Relaxed structures: Pt(001) on NaF(001) (rock salt structure)

The metal film is strained to fit the substrate, and the learned potential PET-MAD placed it. DFT then relaxed the substrate's upper half and the film's two nearest planes, with the rest of the film rigid.

The interface (40 F, 40 Na and 52 Pt atoms), relaxed in r2SCAN+rVV10:
132
Lattice="3.2319 9.6958 0 -9.6958 3.2319 0 0 0 26.6259" pbc="T T F"
F -1.614 1.613 5.5
Na -6.463 3.228 5.533
Na -3.231 3.228 5.533
Na 0.001 3.228 5.533
F -8.078 4.845 5.5
F -4.846 4.845 5.5
F -1.614 4.845 5.5
Na -6.463 6.46 5.533
Na -3.231 6.46 5.533
Na 0.001 6.46 5.533
F -8.078 8.077 5.5
F -4.846 8.077 5.5
F -1.614 8.077 5.5
F 1.618 8.077 5.5
Na -6.463 9.692 5.533
Na -3.231 9.692 5.533
Na 0.001 9.692 5.533
F -4.846 11.309 5.5
F -1.614 11.309 5.5
Na -6.463 12.924 5.533
F 0 0 7.819
Na -4.848 1.616 7.819
Na -1.616 1.616 7.819
F -6.464 3.232 7.819
F -3.232 3.232 7.819
F 0 3.232 7.819
Na -8.08 4.848 7.819
Na -4.848 4.848 7.819
Na -1.616 4.848 7.819
Na 1.616 4.848 7.819
F -6.464 6.464 7.819
F -3.232 6.464 7.819
F 0 6.464 7.819
Na -4.848 8.08 7.819
Na -1.616 8.08 7.819
Na 1.616 8.08 7.819
F -6.464 9.696 7.819
F -3.232 9.696 7.819
F 0 9.696 7.819
Na -4.848 11.312 7.819
Na 0 0.008 10.114
F -1.623 1.617 10.112
Na -6.464 3.245 10.119
Na -3.225 3.236 10.113
Na 0.002 3.233 10.116
F -8.076 4.842 10.113
F -4.845 4.852 10.117
F -1.616 4.861 10.114
Na -6.468 6.464 10.115
Na -3.229 6.455 10.122
Na 0.004 6.461 10.114
F -8.068 8.084 10.113
F 1.617 8.081 10.116
Na -6.473 9.697 10.121
Na -3.229 9.7 10.063
Na 0.013 9.7 10.12
F -4.82 8.105 10.156
F -1.637 8.107 10.154
F -4.824 11.288 10.152
F -1.639 11.292 10.151
F -0.011 0.015 12.383
Na -1.616 1.632 12.431
Na -4.814 1.663 12.438
F -6.46 3.223 12.405
F 0.003 3.235 12.373
F -3.217 3.251 12.383
Na -8.087 4.846 12.431
Na -4.844 4.851 12.417
Na -1.599 4.856 12.427
F -6.473 6.455 12.39
F -3.23 6.483 12.423
F 0.017 6.457 12.389
Na -4.873 8.046 12.441
Na -8.072 8.072 12.426
Na -1.572 8.058 12.439
Na 1.618 8.085 12.418
F -6.445 9.702 12.415
F -0.009 9.7 12.409
Na -4.885 11.346 12.441
F -3.218 9.711 12.906
Pt -3.149 9.78 15.187
Pt -0.174 1.326 15.379
Pt -4.135 1.833 15.407
Pt -1.91 3.563 15.381
Pt -5.89 4.055 15.371
Pt 0.328 5.3 15.376
Pt -3.653 5.799 15.357
Pt -7.631 6.293 15.373
Pt -1.403 7.525 15.415
Pt -5.406 8.024 15.418
Pt 0.821 9.279 15.365
Pt -7.131 10.274 15.365
Pt -4.907 12.028 15.41
Pt -2.156 1.566 17.23
Pt 0.079 3.314 17.219
Pt -3.906 3.819 17.226
Pt -7.874 4.314 17.23
Pt -1.67 5.544 17.23
Pt -5.635 6.038 17.227
Pt 0.584 7.295 17.227
Pt -3.401 7.813 17.206
Pt -7.389 8.289 17.23
Pt 2.803 9.025 17.226
Pt -1.195 9.532 17.205
Pt -5.116 10.024 17.206
Pt -2.909 11.735 17.205
Pt -0.172 1.325 19.081
Pt -4.149 1.822 19.081
Pt -1.912 3.562 19.081
Pt -5.89 4.06 19.081
Pt 0.326 5.303 19.081
Pt -3.652 5.8 19.081
Pt -7.63 6.297 19.081
Pt -1.415 7.54 19.081
Pt -5.392 8.037 19.081
Pt 0.823 9.28 19.081
Pt -3.155 9.778 19.081
Pt -7.133 10.275 19.081
Pt -4.895 12.015 19.081
Pt -2.16 1.573 21.044
Pt -6.138 2.071 21.044
Pt 0.077 3.314 21.044
Pt -3.901 3.811 21.044
Pt -7.879 4.308 21.044
Pt -1.663 5.551 21.044
Pt -5.641 6.048 21.044
Pt 0.574 7.291 21.044
Pt -3.403 7.789 21.044
Pt -7.381 8.286 21.044
Pt 2.812 9.032 21.044
Pt -1.166 9.529 21.044
Pt -5.144 10.026 21.044

The substrate's slab alone (40 F and 40 Na atoms), relaxed in r2SCAN+rVV10:
80
Lattice="3.2319 9.6958 0 -9.6958 3.2319 0 0 0 26.6259" pbc="T T F"
F -1.614 1.613 5.5
Na -6.463 3.228 5.533
Na -3.231 3.228 5.533
Na 0.001 3.228 5.533
F -8.078 4.845 5.5
F -4.846 4.845 5.5
F -1.614 4.845 5.5
Na -6.463 6.46 5.533
Na -3.231 6.46 5.533
Na 0.001 6.46 5.533
F -8.078 8.077 5.5
F -4.846 8.077 5.5
F -1.614 8.077 5.5
F 1.618 8.077 5.5
Na -6.463 9.692 5.533
Na -3.231 9.692 5.533
Na 0.001 9.692 5.533
F -4.846 11.309 5.5
F -1.614 11.309 5.5
Na -6.463 12.924 5.533
F 0 0 7.819
Na -4.848 1.616 7.819
Na -1.616 1.616 7.819
F -6.464 3.232 7.819
F -3.232 3.232 7.819
F 0 3.232 7.819
Na -8.08 4.848 7.819
Na -4.848 4.848 7.819
Na -1.616 4.848 7.819
Na 1.616 4.848 7.819
F -6.464 6.464 7.819
F -3.232 6.464 7.819
F 0 6.464 7.819
Na -4.848 8.08 7.819
Na -1.616 8.08 7.819
Na 1.616 8.08 7.819
F -6.464 9.696 7.819
F -3.232 9.696 7.819
F 0 9.696 7.819
Na -4.848 11.312 7.819
Na 0 0 10.105
F -4.848 1.616 10.105
F -1.616 1.616 10.105
Na -6.464 3.232 10.105
Na -3.232 3.232 10.105
Na 0 3.232 10.105
F -8.08 4.848 10.105
F -4.848 4.848 10.105
F -1.616 4.848 10.105
F 1.616 4.848 10.105
Na -6.464 6.464 10.105
Na -3.232 6.464 10.105
Na 0 6.464 10.105
F -4.848 8.08 10.105
F -1.616 8.08 10.105
F 1.616 8.08 10.105
Na -6.464 9.696 10.105
Na -3.232 9.696 10.105
Na 0 9.696 10.105
F -4.848 11.312 10.105
F 0 0.001 12.426
Na -4.848 1.617 12.388
Na -1.616 1.617 12.388
F -6.464 3.233 12.426
F -3.232 3.233 12.426
F 0 3.233 12.426
Na -8.08 4.849 12.388
Na -4.848 4.849 12.388
Na -1.616 4.849 12.388
Na 1.616 4.849 12.388
F -6.464 6.465 12.426
F -3.232 6.465 12.426
F 0 6.465 12.426
Na -4.848 8.081 12.388
Na -1.616 8.081 12.388
Na 1.616 8.081 12.388
F -6.464 9.697 12.426
F -3.232 9.697 12.426
F 0 9.697 12.426
Na -4.848 11.313 12.388

The strained film alone (52 Pt atoms), relaxed in r2SCAN+rVV10:
52
Lattice="3.2319 9.6958 0 -9.6958 3.2319 0 0 0 26.6259" pbc="T T F"
Pt -0.103 1.328 14.945
Pt -4.08 1.825 14.945
Pt -1.843 3.565 14.945
Pt -5.821 4.063 14.945
Pt 0.395 5.306 14.945
Pt -3.583 5.803 14.945
Pt -7.561 6.3 14.945
Pt -1.346 7.543 14.945
Pt -5.323 8.04 14.945
Pt 0.892 9.283 14.945
Pt -3.086 9.781 14.945
Pt -7.064 10.278 14.945
Pt -4.826 12.018 14.945
Pt -2.091 1.578 16.785
Pt -6.068 2.075 16.785
Pt 0.147 3.318 16.785
Pt -3.831 3.815 16.785
Pt -7.809 4.312 16.785
Pt -1.593 5.555 16.785
Pt -5.571 6.053 16.785
Pt 0.644 7.296 16.785
Pt -3.334 7.793 16.785
Pt -7.312 8.29 16.785
Pt 2.882 9.036 16.785
Pt -1.096 9.533 16.785
Pt -5.074 10.03 16.785
Pt -0.1 1.332 18.645
Pt -4.077 1.829 18.645
Pt -1.84 3.569 18.645
Pt -5.818 4.067 18.645
Pt 0.398 5.31 18.645
Pt -3.58 5.807 18.645
Pt -7.558 6.304 18.645
Pt -1.343 7.547 18.645
Pt -5.32 8.044 18.645
Pt 0.895 9.287 18.645
Pt -3.083 9.785 18.645
Pt -7.061 10.282 18.645
Pt -4.823 12.022 18.645
Pt -2.089 1.581 20.608
Pt -6.066 2.078 20.608
Pt 0.149 3.321 20.608
Pt -3.829 3.818 20.608
Pt -7.807 4.315 20.608
Pt -1.591 5.558 20.608
Pt -5.569 6.056 20.608
Pt 0.646 7.299 20.608
Pt -3.332 7.796 20.608
Pt -7.309 8.293 20.608
Pt 2.884 9.039 20.608
Pt -1.094 9.536 20.608
Pt -5.072 10.033 20.608
